Relaxed structures: amorphous SiO2/HfO2 with an oxide layer of 50% Eu and 50% Lu

Each slab has the added oxide between SiO2 below and HfO2 above. Learned potentials melted, quenched and relaxed it. DFT then relaxed only its middle, for up to 12 steps.

A slab (Eu4Hf24Lu4O108Si24), relaxed in r2SCAN:
164
Lattice="10.5 0 0 0 10.5 0 0 0 30" pbc="T T F"
O 4.485 0.013 5.18
O 4.401 7.62 5.242
O 4.502 2.638 5.726
O 2.312 8.982 5.82
Si 3.951 9.093 5.778
O 3.802 5.15 5.922
Si 5.057 1.201 6.177
O 6.688 1.162 6.341
Si 4.222 6.594 6.523
O 2.048 3.235 6.554
Si 3.596 3.694 6.57
O 0.42 6.954 6.957
Si 1.615 8.083 7.029
O 8.996 0.065 7.229
O 10.227 4.294 7.179
O 4.698 9.013 7.242
O 5.656 6.439 7.265
O 2.917 7.122 7.438
O 8.428 6.353 7.455
Si 7.608 0.792 7.658
O 4.47 0.941 7.694
Si 0.862 3.185 7.654
Si 9.959 5.845 7.696
O 0.477 1.61 7.837
O 0.916 9.347 7.83
Si 10.395 0.1 8.091
O 4.059 3.789 8.118
Si 6.963 6.134 8.157
O 6.933 4.547 8.448
Si 5.059 10.08 8.39
O 8.03 2.126 8.529
O 6.671 10.283 8.556
O 1.39 3.783 9.081
Si 7.114 3.195 9.282
O 10.376 5.929 9.259
O 5.731 2.408 9.546
Si 4.278 3.123 9.554
O 6.823 6.819 9.641
O 9.89 10.377 9.633
O 4.459 9.862 9.844
O 3.136 2.084 10.05
Si 0.928 4.987 10.12
O 7.818 3.517 10.674
O 4.468 4.231 10.736
O 8.184 8.601 10.789
O 1.993 5.744 10.996
Si 9.323 9.742 10.998
O 10.425 4.143 11.091
Si 7.511 7.172 11.065
Si 4.084 9.63 11.404
Si 2.456 1.702 11.462
Si 8.917 4.269 11.546
O 0.893 1.534 11.633
O 8.448 5.885 11.577
O 3.4 8.243 11.582
O 10.486 8.896 11.771
O 3.247 0.407 11.985
O 8.749 0.434 11.986
Si 4.472 3.859 12.315
O 6.581 7.285 12.436
O 5.453 9.694 12.367
O 2.852 3.067 12.453
O 5.511 2.781 12.836
Lu 2.82 6.684 12.762
O 8.867 3.631 13.024
Hf 10.094 1.486 13.169
O 4.307 5.126 13.246
Si 5.831 8.441 13.436
Si 0.031 8.671 13.379
Eu 6.694 0.99 13.541
Si 2.036 3.621 13.89
O 1.542 5.128 13.857
O 1.335 7.885 13.912
Eu 7.995 5.686 14.004
O 9.216 7.903 13.983
O 0.205 10.197 13.995
O 4.576 7.819 14.203
O 0.925 2.505 14.252
O 6.926 9.231 14.343
O 8.714 1.438 14.703
O 3.117 3.258 15.01
O 6.995 4.408 15.315
O 5.753 1.499 15.383
Lu 5.125 3.58 15.58
O 6.725 6.965 15.804
O 9.021 6.037 15.931
Eu 0.875 6.212 15.888
Hf 8.279 8.253 15.882
Lu 1.54 9.418 15.898
Si 9.177 0.987 16.187
O 2.948 0.436 16.285
O 2.556 7.632 16.308
O 0.308 0.787 16.42
Hf 2.06 2.255 16.524
O 10.324 8.249 16.545
O 0.987 4.081 16.649
Lu 4.612 7.353 16.562
O 8.403 10.144 16.63
O 4.597 5.24 16.842
Hf 7.296 5.394 17.101
Eu 5.019 0.626 17.169
O 5.961 9.087 17.341
O 8.998 2.018 17.408
O 3.856 2.695 17.457
O 6.367 3.456 17.522
O 8.253 7.756 17.981
O 0.372 6.132 18.344
O 1.209 9.585 18.265
O 1.273 2.297 18.372
Hf 0.1 4.108 18.448
O 8.623 4.487 18.384
Hf 10.203 7.968 18.619
Hf 0.059 0.785 18.749
O 6.063 5.943 18.722
O 3.978 8.106 18.689
O 6.744 0.82 18.78
Hf 4.738 4.06 18.752
Hf 7.619 2.645 18.876
Hf 7.239 9.354 18.852
O 9.222 9.819 19.514
Hf 2.621 9.044 19.749
O 9.434 2.356 19.786
O 3.708 5.385 19.904
O 6.257 3.403 20.091
Hf 5.021 6.978 20.091
O 0.901 4.104 20.28
O 3.843 2.839 20.373
O 0.862 8.199 20.364
O 6.46 8.473 20.442
O 3.423 0.067 20.634
O 0.851 0.707 20.566
O 8.987 7.532 20.844
O 3.453 7.85 21.24
Hf 2.744 4.277 21.386
Hf 0.006 2.552 21.501
Hf 5.372 2.419 21.746
Hf 10.034 9.46 21.672
Hf 10.153 6.134 21.792
O 5.94 6.335 21.791
O 6.173 0.453 21.892
O 1.629 5.824 22.037
Hf 2.532 0.733 22.272
O 9.722 4.157 22.319
O 9.681 0.989 22.415
O 1.78 2.661 22.445
Hf 7.394 7.776 22.354
O 4.414 4.285 22.547
O 7.202 2.864 22.61
O 1.247 9.788 22.576
O 0.16 7.699 22.824
Hf 2.251 7.857 22.828
O 8.336 9.455 22.971
O 4.248 1.475 23.096
O 8.458 6.198 23.06
Hf 7.97 1.114 23.53
O 3.368 9.589 23.528
Hf 5.288 10.04 23.509
Hf 5.056 5.998 23.57
Hf 8.094 4.24 23.745
O 5.853 8.068 23.68
O 3.301 6.729 24.072
O 6.44 4.999 24.544
O 8.693 2.585 24.649
O 6.528 0.421 24.7

A slab (Eu4Hf24Lu4O108Si24), relaxed in r2SCAN:
164
Lattice="10.5 0 0 0 10.5 0 0 0 29" pbc="T T F"
O 0.985 2.749 5.209
O 1.237 5.369 5.335
O 4.037 5.784 5.407
O 2.121 0.061 5.583
O 10.129 0.573 5.583
O 2.299 7.861 5.561
O 9.185 4.072 5.791
Si 1.067 1.28 5.918
Si 0.334 4.105 5.906
O 6.572 4.59 5.894
Si 2.515 6.272 5.883
O 8.583 8.67 5.888
O 7.373 2.01 5.971
O 6.233 7.219 5.954
Si 5.492 5.781 6.22
Si 7.741 3.559 6.422
O 6.373 9.893 6.428
Si 1.964 9.177 6.458
Si 9.562 9.841 6.496
Si 7.108 8.425 6.587
Si 7.122 0.737 6.986
O 0.416 9.106 7.008
O 8.574 0.166 7.513
O 1.441 1.63 7.487
O 0.587 4.054 7.507
O 2.531 6.176 7.501
O 5.068 5.57 7.781
O 2.905 9.26 7.784
O 7.752 3.458 8.078
O 3.155 3.699 8.051
O 7.347 8.009 8.146
O 6.284 1.317 8.242
Si 1.657 3.068 8.223
Si 3.575 5.255 8.335
Si 6.934 2.487 9.163
O 9.777 8.457 9.256
Si 2.953 9.669 9.396
Si 8.188 8.256 9.487
O 2.611 0.736 9.739
O 1.133 2.837 9.71
O 3.389 5.623 9.88
O 5.695 3.146 10.009
O 1.787 8.732 10.04
O 7.675 9.617 10.14
O 0.193 0.301 10.342
O 7.837 1.78 10.336
Si 0.264 9.153 10.337
O 4.279 9.487 10.344
O 7.974 6.955 10.405
Si 1.354 1.437 10.507
Si 7.622 0.355 11.154
Si 3.05 5.393 11.434
Si 5.623 3.712 11.528
O 6.804 4.843 11.494
Si 7.33 6.397 11.749
O 6.153 0.252 11.774
O 1.601 4.789 11.758
O 10.287 8.643 11.788
Si 4.63 10.222 11.807
O 4.112 4.208 11.899
O 1.459 2.066 12.001
O 6.006 7.246 12.06
O 3.395 6.743 12.234
O 8.716 0.227 12.321
O 3.776 0.957 12.312
Si 0.995 3.512 12.63
O 9.937 3.576 12.816
O 5.983 2.933 12.904
O 8.36 6.094 12.931
Si 4.676 7.44 12.981
O 4.49 9.071 13.015
Si 9.669 9.548 12.994
Lu 8.014 3.913 13.286
Lu 3.841 2.451 13.775
O 0.273 10.273 13.895
O 1.852 3.577 14.032
O 8.786 8.67 14.015
O 4.874 6.857 14.435
Lu 8.877 6.705 14.985
O 7.753 4.766 15.075
O 3.81 1.026 15.303
O 7.205 0.455 15.381
O 3.875 4.042 15.545
Eu 1.804 10.185 15.589
O 0.365 5.976 15.7
Eu 5.459 9.784 15.697
Lu 9.132 10.332 15.657
Hf 1.929 4.726 15.805
Eu 5.793 5.368 15.823
O 0.142 1.298 16.022
O 7.275 7.435 16.131
O 0.074 8.679 16.209
O 3.342 8.684 16.369
O 1.631 3.436 17.2
Eu 3.854 2.293 17.36
O 5.855 3.595 17.477
O 2.278 6.02 17.501
Hf 0.284 7.245 17.558
O 8.81 0.702 17.732
O 2.05 0.791 17.691
O 5.638 0.893 17.672
O 9.02 3.236 17.744
O 8.976 6.043 17.693
O 5.598 8.729 17.741
Hf 0.18 1.997 17.849
O 5.402 6.236 17.849
Hf 3.712 7.641 18.03
Hf 7.273 2.242 18.074
Hf 7.345 7.484 18.161
O 9.25 8.421 18.399
O 1.662 8.423 18.513
O 3.725 3.756 19.125
Hf 9.099 4.727 19.226
Hf 2.017 4.837 19.284
Hf 5.49 4.789 19.275
Hf 5.499 10.145 19.28
Hf 2.183 10.178 19.34
O 0.378 3.584 19.418
Hf 8.851 10.077 19.369
O 7.262 3.652 19.54
O 3.849 8.975 19.513
O 0.235 0.657 19.617
O 0.315 6.154 19.604
O 7.168 8.975 19.605
O 3.798 0.955 19.741
O 7.26 6.163 19.724
O 7.252 1 19.75
O 3.683 6.217 19.773
O 2.002 5.04 21.39
O 5.511 5.045 21.386
O 9.008 5.044 21.392
O 2.004 10.288 21.388
O 5.513 10.291 21.386
O 9.014 10.291 21.382
O 2.006 2.312 21.588
O 5.509 2.316 21.578
O 9.007 2.318 21.58
O 2.016 7.565 21.585
O 5.516 7.568 21.576
O 9.019 7.566 21.585
Hf 0.255 1.198 21.871
Hf 3.759 1.2 21.873
Hf 7.261 1.2 21.867
Hf 0.265 6.448 21.878
Hf 3.765 6.451 21.872
Hf 7.265 6.451 21.872
Hf 2.007 3.783 22.973
Hf 5.51 3.785 22.967
Hf 9.008 3.784 22.973
Hf 2.017 9.034 22.974
Hf 5.518 9.033 22.968
Hf 9.018 9.036 22.969
O 3.758 5.075 23.339
O 7.256 5.076 23.345
O 0.26 10.322 23.343
O 3.762 10.325 23.341
O 7.269 10.325 23.337
O 0.253 2.631 23.4
O 3.761 2.635 23.398
O 7.257 2.634 23.396
O 0.259 5.073 23.35
O 0.27 7.881 23.405
O 3.772 7.883 23.4
O 7.265 7.884 23.398

A slab (Eu4Hf24Lu4O108Si24), relaxed in r2SCAN:
164
Lattice="10.5 0 0 0 10.5 0 0 0 29" pbc="T T F"
O 5.09 1.649 5.224
O 2.459 2.173 5.239
O 3.092 10.142 5.206
O 7.808 2.2 5.489
O 2.63 7.328 5.513
Si 3.602 1.123 5.709
O 10.441 2.784 5.803
O 6.095 4.151 5.75
Si 6.279 2.517 5.94
O 2.141 4.635 5.897
O 9.418 0.23 5.967
O 0.182 6.115 5.959
Si 1.507 3.139 6.136
Si 3.26 8.761 6.056
Si 9.194 1.832 6.265
Si 1.749 6.162 6.289
O 4.846 8.746 6.28
O 8.343 5.433 6.396
O 9.32 8.074 6.523
Si 6.777 5.261 6.74
O 6.265 6.781 6.696
O 7.219 9.412 6.819
Si 9.443 6.507 6.895
Si 8.832 9.543 6.92
Si 6.088 8.315 7.186
O 3.617 1.126 7.34
O 6.202 2.205 7.539
O 2.619 8.9 7.534
O 1.699 2.822 7.731
O 8.988 1.961 7.89
O 1.749 6.509 7.897
O 6.53 4.688 8.24
Si 3.077 2.262 8.367
O 9.324 9.931 8.418
O 4.138 3.494 8.467
O 9.465 6.393 8.526
Si 5.746 3.326 8.617
Si 2.61 7.685 8.609
O 5.972 8.357 8.819
O 3.969 6.852 8.922
Si 9.288 0.897 9.076
O 0.255 1.085 9.709
O 2.859 1.578 9.778
Si 5.08 7.558 9.896
O 1.845 7.952 10.019
O 8.081 0.948 10.12
Si 9.707 6.486 10.132
O 6.047 3.007 10.156
Si 1.578 1.11 10.615
O 5.955 6.516 10.719
O 10.247 5.207 10.831
O 4.221 8.6 10.829
O 9.329 7.765 11.008
O 2.017 10.156 11.244
Si 2.649 8.642 11.288
Si 8.002 0.979 11.736
Si 5.937 3.139 11.773
O 1.345 1.963 11.911
O 9.017 2.133 12.23
O 6.76 4.515 12.243
O 8.164 9.901 12.226
O 6.59 1.683 12.274
O 4.42 3.255 12.269
Si 6.279 6.139 12.301
Lu 0.138 3.676 12.357
Si 8.666 8.327 12.546
O 7.484 7.199 12.687
O 2.39 8.171 12.78
O 2.065 4.242 13.034
O 4.988 6.272 13.197
Si 3.33 3.285 13.521
Eu 1.676 0.208 13.569
O 9.668 8.371 13.801
O 3.256 1.714 14.008
O 10.451 1.355 14.148
O 9.664 4.273 14.127
Eu 2.916 6.324 14.179
Lu 8.387 2.612 14.345
O 3.802 4.228 14.743
O 6.406 2.789 15.036
O 0.811 6.437 15.468
O 5.716 9.31 15.488
O 1.28 9.837 15.613
Eu 5.141 1.014 15.661
Eu 5.628 4.786 15.804
O 6.926 6.69 15.846
O 4.36 6.93 15.821
Hf 10.345 8.375 15.925
Hf 0.001 4.537 16.033
Hf 0.067 1.235 16.103
O 1.348 3.008 16.086
Si 5.73 7.812 16.079
O 9.245 2.682 16.213
O 9.242 10.204 16.276
O 3.514 1.283 17.146
O 9.222 5.1 17.42
O 8.967 7.967 17.468
O 6.308 0.917 17.567
O 3.74 4.655 17.649
O 6.215 8.074 17.707
O 1.006 8.158 17.674
O 6.457 4.802 17.834
Lu 7.683 9.813 17.787
O 1.029 1.168 17.91
Hf 2.475 2.948 17.935
O 1.206 4.77 17.857
O 3.567 8.131 18.003
Hf 7.75 6.367 18.075
Lu 2.482 9.947 18.052
Hf 2.647 6.382 18.248
O 9.283 10.052 19.177
Hf 5.371 1.193 19.342
O 4.05 2.771 19.267
O 9.341 2.929 19.308
Hf 10.299 4.668 19.343
Hf 10.35 8.217 19.341
Hf 5.212 4.507 19.358
Hf 5.054 8.243 19.428
O 4.086 10.102 19.442
Hf 10.329 1.27 19.51
O 4.069 6.3 19.623
O 9.249 6.445 19.558
O 1.375 2.955 19.751
O 1.326 6.512 19.784
O 6.603 6.512 19.794
O 1.254 9.829 19.828
O 6.584 9.84 19.776
O 6.465 2.902 19.892
O 0.179 1.174 21.447
O 0.174 4.669 21.447
O 0.176 8.171 21.449
O 5.428 1.169 21.459
O 5.424 4.663 21.46
O 5.425 8.159 21.46
O 2.708 1.168 21.642
O 2.704 4.672 21.645
O 2.706 8.171 21.645
O 7.957 1.166 21.652
O 7.951 4.663 21.66
O 7.954 8.166 21.655
Hf 1.591 2.919 21.926
Hf 6.84 2.914 21.947
Hf 1.59 6.42 21.928
Hf 6.84 6.415 21.947
Hf 1.591 9.92 21.928
Hf 6.843 9.916 21.942
Hf 4.174 1.167 23.039
Hf 9.432 1.167 23.038
Hf 4.173 4.668 23.041
Hf 9.431 4.665 23.039
Hf 4.173 8.167 23.041
Hf 9.43 8.167 23.038
O 0.227 2.92 23.404
O 5.47 2.914 23.419
O 0.226 6.418 23.405
O 5.471 6.412 23.419
O 0.225 9.922 23.403
O 5.469 9.916 23.41
O 3.027 2.919 23.455
O 8.284 2.913 23.472
O 3.027 6.421 23.46
O 8.285 6.418 23.469
O 3.026 9.918 23.463
O 8.284 9.918 23.469

A slab (Eu4Hf24Lu4O108Si24), relaxed in r2SCAN:
164
Lattice="10.5 0 0 0 10.5 0 0 0 29" pbc="T T F"
O 4.387 8.602 5.111
O 2.157 7.042 5.251
O 7.006 9.18 5.276
O 1.742 9.541 5.329
O 4.971 0.527 5.521
O 9.665 8.575 5.538
Si 2.89 8.423 5.686
Si 5.517 9.542 5.827
O 10.315 5.756 5.93
O 5.868 2.868 5.965
O 2.182 4.626 5.99
O 7.888 6.806 6.034
O 10.125 0.453 6.058
O 8.047 4.34 6.135
Si 8.16 8.385 6.109
Si 0.329 9.527 6.148
Si 1.388 6 6.228
O 3.144 2.26 6.274
Si 4.702 1.822 6.432
O 0.4 2.81 6.449
Si 8.85 5.644 6.599
Si 1.938 3.24 6.753
Si 7.188 3.207 6.857
Si 9.874 1.693 7.03
O 8.286 2.009 7.013
O 3.113 8.473 7.303
O 5.635 9.435 7.441
O 8.072 8.752 7.704
O 0.643 9.047 7.686
O 1.496 6.551 7.759
O 4.987 1.571 8.025
O 8.966 5.626 8.223
Si 1.843 8.073 8.227
O 1.97 3.516 8.338
O 6.578 3.609 8.327
O 10.328 1.296 8.515
Si 6.776 9.222 8.568
Si 5.458 2.766 9.113
O 7.179 10.473 9.497
O 2.107 0.551 9.612
O 6.277 8.09 9.569
O 4.271 3.55 9.772
Si 8.85 6.093 9.756
O 2.365 8.026 9.779
Si 0.542 0.788 9.855
O 9.258 7.677 10.012
Lu 2.376 3.154 10.282
O 4.605 6.372 10.34
O 6.385 2.28 10.376
O 7.362 5.861 10.363
O 10.024 5.257 10.564
Si 6.138 6.916 10.672
Si 6.711 0.796 10.788
Si 3.192 6.959 10.82
O 0.29 9.774 10.77
O 0.337 1.971 10.935
O 2.18 5.667 11.034
Si 9.94 8.418 11.274
Lu 2.62 9.96 11.341
O 5.386 0.209 11.558
O 3.146 1.607 11.717
Si 0.64 5.671 11.713
O 7.942 0.861 11.864
O 0.398 7.288 11.983
O 3.378 8.021 12.034
O 6.169 7.466 12.162
O 8.896 8.953 12.37
Si 4.397 1.138 12.603
Eu 9.53 2.805 12.682
O 0.672 4.435 12.716
Si 8.276 10.27 13.071
O 5.244 2.296 13.325
O 8.266 4.259 13.444
O 3.771 10.341 13.383
Lu 5.13 8.604 13.522
O 6.932 9.947 13.911
O 9.324 0.669 13.951
Si 4.98 3.146 14.728
O 3.474 3.702 14.784
O 6.032 4.326 15.022
O 0.345 8.22 15.006
Hf 7.962 4.736 15.328
O 10.211 5.382 15.338
O 4.943 7.905 15.451
Lu 1.714 4.206 15.708
Eu 0.216 10.318 15.732
O 5.344 1.969 15.842
Si 0.296 6.828 15.815
Eu 7.198 0.566 15.919
O 8.499 2.531 16.002
O 7.904 6.682 15.988
O 1.116 2.187 16.172
O 1.847 6.463 16.326
O 8.791 9.602 16.592
O 10.255 7.162 17.407
Hf 4.943 7.981 17.363
Hf 8.257 7.806 17.491
O 6.404 9.425 17.508
O 7.179 4.292 17.602
O 2.83 3.961 17.672
O 3.338 9.146 17.742
O 0.793 9.531 17.679
O 10.349 3.997 17.841
O 3.141 1.369 17.916
Eu 4.96 2.621 17.926
Hf 8.616 2.825 17.919
Hf 1.813 7.756 18.034
O 7.146 1.445 18.197
Hf 1.415 2.368 18.197
O 9.988 1.37 18.325
O 3.665 6.676 18.308
O 6.427 6.932 18.295
O 8.658 6.409 19.228
Hf 3.107 5.085 19.331
Hf 6.936 5.293 19.299
Hf 3.302 10.445 19.343
Hf 10.242 5.24 19.384
O 1.422 6.301 19.403
Hf 10.474 10.217 19.352
Hf 6.592 10.304 19.361
O 5.014 1.077 19.578
O 5.039 4.264 19.639
O 8.532 9.354 19.64
O 1.528 0.981 19.738
O 8.528 3.839 19.816
O 5.037 9.052 19.829
O 1.512 3.769 19.863
O 1.61 8.915 19.872
O 3.292 4.999 21.47
O 6.794 4.995 21.469
O 10.292 4.998 21.468
O 3.299 10.244 21.465
O 6.793 10.247 21.467
O 10.3 10.249 21.464
O 3.295 2.471 21.656
O 6.791 2.47 21.66
O 10.293 2.473 21.662
O 3.293 7.719 21.666
O 6.797 7.717 21.657
O 10.289 7.721 21.663
Hf 1.544 3.588 21.948
Hf 1.542 8.835 21.948
Hf 5.046 8.836 21.949
Hf 8.543 8.838 21.948
Hf 5.042 3.59 21.951
Hf 8.541 3.588 21.951
Hf 3.296 1 23.047
Hf 10.294 1 23.049
Hf 6.792 1.002 23.051
Hf 3.29 6.249 23.055
Hf 6.793 6.252 23.052
Hf 10.288 6.25 23.054
O 1.54 4.954 23.424
O 5.04 4.958 23.425
O 8.541 4.958 23.424
O 1.547 10.204 23.419
O 5.047 10.207 23.422
O 8.547 10.211 23.416
O 1.547 2.146 23.472
O 5.041 2.151 23.478
O 8.541 2.151 23.478
O 1.537 7.396 23.478
O 5.046 7.399 23.476
O 8.539 7.402 23.483

A slab (Eu4Hf24Lu4O108Si24), relaxed in r2SCAN:
164
Lattice="10.5 0 0 0 10.5 0 0 0 29" pbc="T T F"
O 2.104 0.169 5.217
O 1.002 2.716 5.155
O 2.278 7.878 5.176
O 9.487 4.816 5.272
O 1.642 5.239 5.283
O 3.65 2.209 5.42
O 10.461 9.365 5.479
Si 0.465 4.179 5.697
Si 2.14 1.703 5.769
Si 1.547 9.244 5.758
O 7.857 9.764 5.825
O 6.905 5.936 5.92
O 4.192 6.049 5.862
Si 2.596 6.413 5.881
O 9.032 7.354 5.862
O 5.622 3.816 6.019
Si 8.516 5.862 6.133
O 6.033 1.217 6.191
Si 9.152 8.893 6.291
Si 4.952 2.414 6.367
Si 5.515 5.344 6.534
Si 6.982 0.121 6.894
O 0.287 3.91 7.287
O 2.01 1.713 7.405
O 2.138 6.531 7.436
O 1.738 9.137 7.362
O 8.753 5.523 7.697
O 6.092 9.52 7.724
O 8.085 0.843 7.877
O 4.447 2.524 7.918
O 9.304 9.105 7.926
O 5.449 5.414 8.17
O 3.814 0.083 8.285
Si 2.284 7.912 8.259
Si 3.244 1.565 8.448
Si 9.769 4.477 8.387
O 3.886 8.082 8.507
Si 4.805 9.402 8.694
Si 8.788 10.271 8.949
O 9.253 3.207 9.312
O 1.441 7.766 9.574
O 10.48 5.18 9.697
O 10.123 0.269 9.811
Si 5.598 5.644 9.77
O 2.661 1.886 9.932
O 7.853 9.662 10.077
O 6.307 4.291 10.324
O 6.455 6.887 10.294
O 5.115 9.679 10.265
O 4.077 5.859 10.442
Si 9.958 3.922 10.638
Si 0.739 7.56 10.98
O 9.733 7.202 11.101
Si 1.923 2.17 11.343
O 0.823 3.358 11.295
Lu 7.867 7.995 11.305
Si 10.44 10.372 11.345
Si 7.092 3.752 11.632
O 0.943 9.062 11.646
O 8.769 4.077 11.713
Si 3.435 6.594 11.718
O 6.903 2.191 11.814
O 1.767 6.569 11.832
Si 4.892 9.396 11.829
O 1.036 0.929 11.933
O 3.783 8.197 11.909
O 9.277 10.097 12.42
O 3.038 2.458 12.465
O 6.223 8.834 12.574
O 4.648 0.318 12.653
O 6.696 4.61 12.952
Eu 7.328 0.551 13.12
O 3.796 5.884 13.118
O 8.047 7.116 13.441
Si 3.814 1.492 13.55
Eu 5.883 6.56 13.798
Lu 1.13 9.594 13.944
Eu 1.659 6.127 14.235
O 8.575 1.953 14.251
O 2.735 0.605 14.369
O 9.88 5.322 14.413
O 10.497 7.77 14.361
O 4.692 2.497 14.475
Lu 8.195 3.943 14.488
Si 9.196 6.832 14.542
O 2.498 8.147 14.832
O 6.417 4.966 15.448
O 7.121 10.405 15.395
O 0.302 0.124 15.455
Hf 4.295 4.035 15.938
O 3.136 5.689 15.864
O 5.419 7.413 15.906
O 8.414 6.814 16.009
Lu 9.045 1.026 16.112
O 8.661 3.204 16.538
Hf 3.442 7.86 16.538
Eu 2.187 0.779 16.607
O 3.053 2.847 16.673
O 4.191 9.739 16.68
Hf 6.782 6.257 16.973
Hf 6.175 9.922 16.988
O 5.181 4.881 17.62
O 1.859 8.694 17.636
O 0.124 1.517 17.674
O 7.878 0.249 17.927
O 6.465 8.168 18.101
Hf 9.21 3.78 18.267
O 0.475 4.616 18.272
O 5.436 0.942 18.401
O 7.59 4.969 18.522
O 3.778 7.357 18.712
O 2.427 1.174 18.931
Hf 0.458 1.222 19.526
Hf 5.604 4.526 19.492
Hf 2.079 8.336 19.537
Hf 7.263 1.074 19.599
O 8.959 2.215 19.561
O 3.731 3.809 19.585
Hf 1.901 4.606 19.647
Hf 5.305 8.184 19.719
Hf 4.07 1.071 19.869
O 3.744 9.605 20.011
O 6.093 2.676 20.201
O 1.395 6.49 20.161
O 0.801 9.836 20.198
O 0.985 2.976 20.315
O 5.831 6.348 20.269
O 6.304 9.936 20.299
O 2.341 1.14 21.872
O 7.588 1.136 21.86
O 2.344 4.638 21.879
O 7.591 4.643 21.863
O 2.341 8.133 21.872
O 7.589 8.134 21.867
O 5.061 1.128 22.06
O 10.316 1.138 22.062
O 5.066 4.631 22.069
O 10.317 4.635 22.066
O 5.064 8.129 22.066
O 10.316 8.136 22.06
Hf 6.177 2.88 22.344
Hf 6.178 9.881 22.349
Hf 0.934 2.886 22.36
Hf 0.935 6.386 22.357
Hf 6.183 6.381 22.354
Hf 0.932 9.886 22.352
Hf 8.844 1.135 23.446
Hf 8.844 4.635 23.449
Hf 8.847 8.135 23.449
Hf 3.597 1.128 23.457
Hf 3.6 4.628 23.462
Hf 3.597 8.127 23.457
O 2.305 2.88 23.835
O 7.552 2.888 23.811
O 2.305 6.387 23.834
O 7.554 6.386 23.828
O 2.305 9.885 23.823
O 7.553 9.891 23.818
O 4.748 2.875 23.879
O 9.992 2.884 23.881
O 4.748 6.377 23.884
O 9.994 6.387 23.875
O 4.748 9.877 23.882
O 9.994 9.885 23.875

A slab (Eu4Hf24Lu4O108Si24), relaxed in r2SCAN:
164
Lattice="10.5 0 0 0 10.5 0 0 0 29" pbc="T T F"
O 3.56 4.599 5.157
O 1.228 3.155 5.36
O 6.222 5.467 5.412
O 5.62 2.829 5.484
O 1.014 5.761 5.51
O 0.452 0.403 5.755
Si 5.069 4.354 5.804
Si 2.032 4.522 5.809
O 8.871 6.285 5.825
O 6.392 0.08 5.868
O 6.923 8.059 5.933
O 0.21 8.219 6.015
Si 7.275 6.494 6.167
Si 0.953 1.858 6.321
Si 10.4 6.647 6.312
Si 6.131 1.59 6.436
Si 7.186 9.444 6.747
Si 10.399 9.663 6.688
O 2.431 1.623 6.931
O 8.786 9.761 6.858
O 7.603 1.926 6.995
O 10.278 2.245 7.375
O 4.848 4.446 7.411
O 2.263 4.556 7.421
O 5.017 1.381 7.589
O 8.531 4.134 7.751
O 7.056 6.276 7.758
Si 8.781 2.547 7.883
O 0.083 6.417 7.922
Si 3.51 1.493 8.123
O 0.661 9.747 8.133
O 6.623 9.384 8.283
Si 3.548 4.322 8.38
Si 7.683 5.137 8.689
O 3.064 0.186 8.932
O 3.448 2.837 9.027
O 8.64 2.097 9.421
Si 1.636 10.064 9.38
O 6.784 3.975 9.493
Si 10.138 6.5 9.475
O 3.66 5.375 9.568
O 8.699 5.795 9.739
Si 6.593 9.988 9.838
O 6.29 1.153 10.125
O 9.927 8.001 10.059
Si 7.298 2.569 10.221
O 1.981 8.72 10.223
O 0.765 5.682 10.289
O 8.099 9.79 10.319
O 1.095 0.656 10.472
O 5.648 9.108 10.862
Si 4.135 5.233 11.127
Si 8.902 8.669 11.153
O 5.178 6.479 11.303
O 4.853 3.903 11.529
O 7.57 2.798 11.773
Si 2.056 8.469 11.813
Si 1.175 5.677 11.86
Si 1.648 0.867 11.994
O 2.741 5.337 12.003
O 8.111 7.589 11.992
Si 5.231 7.929 11.968
O 3.6 8.267 12.241
O 9.712 9.617 12.215
O 3.018 1.575 12.292
O 1.083 7.28 12.319
Eu 5.218 2.04 12.43
O 0.059 4.867 12.702
O 1.835 9.847 12.668
O 0.331 1.447 12.837
Si 9.746 0.24 13.349
Lu 9.143 3.275 13.265
O 5.613 7.987 13.534
O 5.657 0.153 13.724
O 8.44 1.121 13.705
Eu 9.118 6.626 13.765
Lu 3.974 9.554 14.138
O 8.139 4.708 14.337
O 5.97 2.62 14.425
O 10.393 10.153 14.675
Hf 6.864 0.919 15.105
O 0.2 7.309 15.126
O 10.281 2.915 15.273
O 3.273 0.596 15.403
O 8.073 7.715 15.402
Lu 6.535 4.142 15.648
Eu 1.246 1.183 15.722
O 5.019 5.619 15.749
Lu 6.023 7.502 15.699
O 4.693 9.087 16.045
Hf 9.78 8.664 16.128
O 7.876 2.461 16.293
O 8.131 10.231 16.271
Si 9.378 2.956 16.614
O 0.862 9.875 16.948
O 5.884 1.007 16.966
Hf 4.112 0.156 17.247
O 9.415 4.297 17.495
O 2.72 4.122 17.581
O 9.902 1.841 17.74
O 5.869 3.926 17.673
Hf 4.333 5.403 17.705
Eu 0.863 5.634 17.788
O 5.859 6.928 17.817
O 9.912 7.447 17.751
O 2.39 1.392 17.894
O 2.792 6.799 17.897
Hf 7.678 0.514 18.096
Hf 0.692 0.336 18.695
O 3.641 9.469 18.72
O 6.473 9.709 18.821
O 9.266 9.966 18.848
Hf 2.666 3.031 19.352
O 0.802 4.156 19.444
Hf 6.148 7.93 19.479
Hf 2.655 7.997 19.511
Hf 9.447 3.342 19.565
Hf 6.018 3.401 19.593
O 4.292 4.48 19.611
Hf 9.766 8.14 19.587
O 7.814 1.825 19.678
O 7.821 4.35 19.846
O 1.041 9.3 19.809
O 4.437 1.937 19.856
O 0.853 6.836 19.939
O 7.951 7.264 19.989
O 0.904 1.763 20.067
O 4.397 7.124 20.083
O 2.638 2.916 21.647
O 6.141 2.919 21.644
O 9.632 2.922 21.648
O 2.654 8.165 21.64
O 6.148 8.168 21.64
O 9.64 8.17 21.646
O 2.643 0.39 21.836
O 6.147 0.393 21.835
O 9.645 0.392 21.838
O 2.647 5.638 21.839
O 6.147 5.64 21.842
O 9.647 5.643 21.849
Hf 0.894 1.506 22.129
Hf 4.395 1.507 22.124
Hf 7.895 1.511 22.127
Hf 0.899 6.753 22.129
Hf 4.398 6.756 22.126
Hf 7.895 6.759 22.132
Hf 2.644 4.169 23.232
Hf 6.143 4.17 23.232
Hf 9.642 4.17 23.236
Hf 2.649 9.418 23.224
Hf 6.148 9.421 23.224
Hf 9.646 9.422 23.229
O 4.396 0.069 23.649
O 0.888 2.874 23.602
O 4.394 2.876 23.599
O 7.888 2.877 23.605
O 0.904 8.124 23.596
O 4.402 8.127 23.597
O 7.892 8.129 23.604
O 0.896 0.065 23.655
O 7.898 0.071 23.652
O 0.898 5.316 23.662
O 4.393 5.319 23.657
O 7.893 5.32 23.661
